Ga2P2SnO8 (P-3)

Ga2P2SnO8 was built from In2P2ZrO8 (P-3; itself a constructed crystal) by replacing Zr by Sn, then replacing In by Ga.

We optimised the atoms and lattice with plane-wave r2SCAN+rVV10 in VASP, keeping the symmetry. We then ran the hybrid HSE06 (VASP) on the result. For comparison we relaxed it with rev-vdW-DF2 (VASP).

Computing times, on virtual CPUs of a shared AMD EPYC server
Method | k-points | One run
r2SCAN+rVV10 (VASP) | 6×6×3 | 4 min on 8 CPUs
rev-vdW-DF2 (VASP) | 6×6×3 | 2.7 min on 6 CPUs
r2SCAN (VASP) | 6×6×3 | 11 min on 1 CPU
HSEsol (VASP) | 3×3×1 | 4.8 min on 2 CPUs
HSE06 (VASP) | 3×3×1 | 4.8 min on 2 CPUs
One run is the wall time to compute the 13-atom cell from scratch, at fixed geometry with those k-points, plus any analysis of its bands, orbitals and charges, which differs between methods.

A machine-learned potential finds that this structure, once disturbed, distorts and gains at least 103 meV per atom. The HSE06 k-mesh misses a band edge, which was reached by a step of 0.34 eV along the r2SCAN+rVV10 bands. The formation energy's elemental references include orthorhombic P.

The crystal is trigonal (P-3). Its primitive cell in POSCAR format:
Ga2P2SnO8
1.0
4.9529 0 0
-2.4765 4.2894 0
0 0 8.903
O P Sn Ga
8 2 1 2
Direct
0.3333 0.6667 0.6369
0.6667 0.3333 0.3631
0.0576 0.3571 0.8646
0.9424 0.6429 0.1354
0.6429 0.7005 0.8646
0.3571 0.2995 0.1354
0.2995 0.9424 0.8646
0.7005 0.0576 0.1354
0.3333 0.6667 0.8087
0.6667 0.3333 0.1913
0 0 0
0.3333 0.6667 0.3761
0.6667 0.3333 0.6239

Property | Method and value
Band gap (eV) | r2SCAN+rVV10 gives 3.65, HSE06 gives 4.55, rev-vdW-DF2 gives 3.41
Formation energy (eV/atom) | r2SCAN+rVV10 gives −1.930, rev-vdW-DF2 gives −1.864
Volume per atom (Å³) | r2SCAN+rVV10 gives 14.55, rev-vdW-DF2 gives 14.94
Harmonic-mean electron mass (m_e) | r2SCAN+rVV10 gives 1.207

In r2SCAN+rVV10 the gap is indirect; the valence edge is mainly Ga s and O p.